Relaxed structures: Fm-3m Pt(110) on Pnma Rb2ZnCl4(001)

6 cells of Pt(110) on 1 of Rb2ZnCl4(001), with [1-1-1] along [010]; the film is strained by +4.2% and −4.4% in the plane and +0.7% along its normal. The learned potential PET-MAD placed the film on the substrate, for up to three pairs of terminations. DFT then relaxed up to 6 Å on each side of the interface, with the rest of the substrate held and the rest of the film rigid, and the same atoms of each slab alone.

The interface (24 Cl, 54 Pt, 12 Rb and 6 Zn atoms), relaxed in r2SCAN+rVV10:
96
Lattice="7.1018 0 0 0 9.216 0 0 0 43.2" pbc="T T F"
Rb 5.348 4.99 6.753
Cl 3.606 7.662 6.942
Cl 7.058 7.68 6.92
Cl 5.316 1.891 7.573
Cl 1.755 4.457 7.655
Zn 1.772 6.722 7.821
Rb 1.779 1.099 7.934
Zn 5.323 2.568 9.728
Rb 5.333 8.078 9.911
Cl 5.314 4.805 10.006
Cl 1.761 7.486 9.984
Cl 0.016 1.645 10.743
Cl 3.531 1.634 10.742
Rb 1.778 4.444 11.04
Rb 1.776 9.06 12.906
Cl 0.038 6.257 13.168
Cl 3.513 6.257 13.168
Cl 5.326 0.176 14.03
Cl 1.776 2.929 13.991
Rb 5.326 3.449 14.094
Zn 5.326 7.151 14.159
Zn 1.776 2.065 16.092
Rb 1.776 5.767 16.157
Cl 1.776 9.04 16.221
Cl 5.326 6.287 16.26
Cl 3.589 2.959 17.083
Cl 7.064 2.959 17.083
Rb 5.326 0.156 17.344
Rb 5.313 4.85 19.206
Cl 3.593 7.689 19.459
Cl 7.036 7.718 19.532
Cl 1.723 4.593 19.915
Rb 1.757 1.282 20.017
Cl 5.21 1.787 20.242
Zn 1.781 6.797 20.441
Zn 5.121 2.43 22.452
Cl 5.105 4.673 22.518
Rb 5.311 7.872 22.504
Cl 1.819 7.432 22.603
Cl 7.027 1.376 23.102
Rb 1.491 4.317 23.103
Cl 3.208 1.532 23.191
Pt 0.121 1.073 25.5
Pt 2.702 2.513 25.52
Pt 4.937 4.112 25.507
Pt 2.197 7.226 25.51
Pt 7.05 5.713 25.567
Pt 4.581 8.748 25.575
Pt 0.242 3.394 26.716
Pt 2.482 4.887 26.671
Pt 4.679 6.439 26.74
Pt 6.984 7.991 26.747
Pt 2.384 0.268 26.801
Pt 4.973 1.817 26.785
Pt 0.154 1.072 28.154
Pt 2.597 2.596 28.181
Pt 4.941 4.145 28.204
Pt 2.418 7.18 28.209
Pt 0.133 5.666 28.252
Pt 4.799 8.739 28.273
Pt 2.511 0.294 29.594
Pt 4.948 1.836 29.597
Pt 0.242 3.348 29.582
Pt 2.575 4.887 29.572
Pt 4.887 6.429 29.59
Pt 0.139 7.984 29.576
Pt 0.211 1.056 30.995
Pt 2.579 2.592 30.995
Pt 4.946 4.128 30.995
Pt 0.211 5.664 30.995
Pt 2.579 7.2 30.995
Pt 4.946 8.736 30.995
Pt 2.58 0.287 32.369
Pt 4.947 1.823 32.369
Pt 0.212 3.359 32.369
Pt 2.58 4.895 32.369
Pt 4.947 6.431 32.369
Pt 0.212 7.967 32.369
Pt 0.217 1.055 33.777
Pt 2.584 2.591 33.777
Pt 4.952 4.127 33.777
Pt 0.217 5.663 33.777
Pt 2.584 7.199 33.777
Pt 4.952 8.735 33.777
Pt 2.588 0.286 35.249
Pt 4.955 1.822 35.249
Pt 0.22 3.358 35.249
Pt 2.588 4.894 35.249
Pt 4.955 6.43 35.249
Pt 0.22 7.966 35.249
Pt 0.219 1.054 36.485
Pt 2.586 2.59 36.485
Pt 4.953 4.126 36.485
Pt 0.219 5.662 36.485
Pt 2.586 7.198 36.485
Pt 4.953 8.734 36.485

The slab of Pnma Rb2ZnCl4(001) alone (24 Cl, 12 Rb and 6 Zn atoms), relaxed in r2SCAN+rVV10:
42
Lattice="7.1018 0 0 0 9.216 0 0 0 30.24" pbc="T T F"
Rb 5.348 4.99 6.756
Cl 3.606 7.662 6.944
Cl 7.058 7.68 6.923
Cl 5.316 1.891 7.575
Cl 1.755 4.457 7.657
Zn 1.772 6.722 7.823
Rb 1.779 1.099 7.937
Zn 5.323 2.568 9.731
Rb 5.333 8.078 9.913
Cl 5.314 4.805 10.008
Cl 1.761 7.486 9.987
Cl 0.016 1.645 10.745
Cl 3.531 1.634 10.744
Rb 1.778 4.444 11.042
Rb 1.776 9.06 12.909
Cl 0.038 6.257 13.171
Cl 3.513 6.257 13.171
Cl 5.326 0.176 14.032
Cl 1.776 2.929 13.993
Rb 5.326 3.449 14.096
Zn 5.326 7.151 14.161
Zn 1.776 2.065 16.095
Rb 1.776 5.767 16.16
Cl 1.776 9.04 16.223
Cl 5.326 6.287 16.263
Cl 3.589 2.959 17.085
Cl 7.064 2.959 17.085
Rb 5.326 0.156 17.347
Rb 5.332 4.799 19.219
Cl 3.539 7.585 19.478
Cl 7.062 7.604 19.546
Rb 1.758 1.184 20.244
Cl 5.296 1.752 20.222
Cl 1.752 4.431 20.232
Zn 1.766 6.665 20.532
Rb 5.271 8.114 22.335
Zn 5.301 2.499 22.388
Cl 5.339 4.763 22.589
Cl 1.807 7.303 22.694
Cl 0.01 1.516 23.277
Cl 3.463 1.563 23.269
Rb 1.706 4.209 23.484

The strained slab of Fm-3m Pt(110) alone (54 Pt atoms), relaxed in r2SCAN+rVV10:
54
Lattice="7.1018 0 0 0 9.216 0 0 0 24" pbc="T T F"
Pt 6.889 1.088 6.537
Pt 2.189 2.622 6.536
Pt 4.574 4.157 6.537
Pt 6.925 5.694 6.537
Pt 2.158 7.232 6.537
Pt 4.508 8.769 6.537
Pt 7.02 3.396 7.75
Pt 2.291 4.933 7.748
Pt 4.638 6.47 7.748
Pt 6.98 8.006 7.749
Pt 2.239 0.326 7.751
Pt 4.627 1.86 7.752
Pt 0.047 1.093 9.235
Pt 2.429 2.629 9.235
Pt 4.809 4.165 9.235
Pt 0.073 5.701 9.234
Pt 2.425 7.237 9.233
Pt 4.78 8.772 9.234
Pt 2.489 0.32 10.597
Pt 4.86 1.856 10.597
Pt 0.135 3.392 10.598
Pt 2.508 4.929 10.598
Pt 4.871 6.465 10.598
Pt 0.127 8.001 10.598
Pt 0.13 1.079 12.007
Pt 2.497 2.615 12.007
Pt 4.864 4.151 12.007
Pt 0.13 5.687 12.007
Pt 2.497 7.223 12.007
Pt 4.864 8.759 12.007
Pt 2.498 0.311 13.381
Pt 4.865 1.847 13.381
Pt 0.131 3.382 13.381
Pt 2.498 4.918 13.381
Pt 4.865 6.455 13.381
Pt 0.131 7.99 13.381
Pt 0.135 1.078 14.789
Pt 2.502 2.614 14.789
Pt 4.87 4.15 14.789
Pt 0.135 5.686 14.789
Pt 2.502 7.222 14.789
Pt 4.87 8.758 14.789
Pt 2.506 0.309 16.261
Pt 4.873 1.845 16.261
Pt 0.138 3.381 16.261
Pt 2.506 4.918 16.261
Pt 4.873 6.454 16.261
Pt 0.138 7.989 16.261
Pt 0.137 1.077 17.497
Pt 2.504 2.613 17.497
Pt 4.871 4.149 17.497
Pt 0.137 5.685 17.497
Pt 2.504 7.221 17.497
Pt 4.871 8.757 17.497
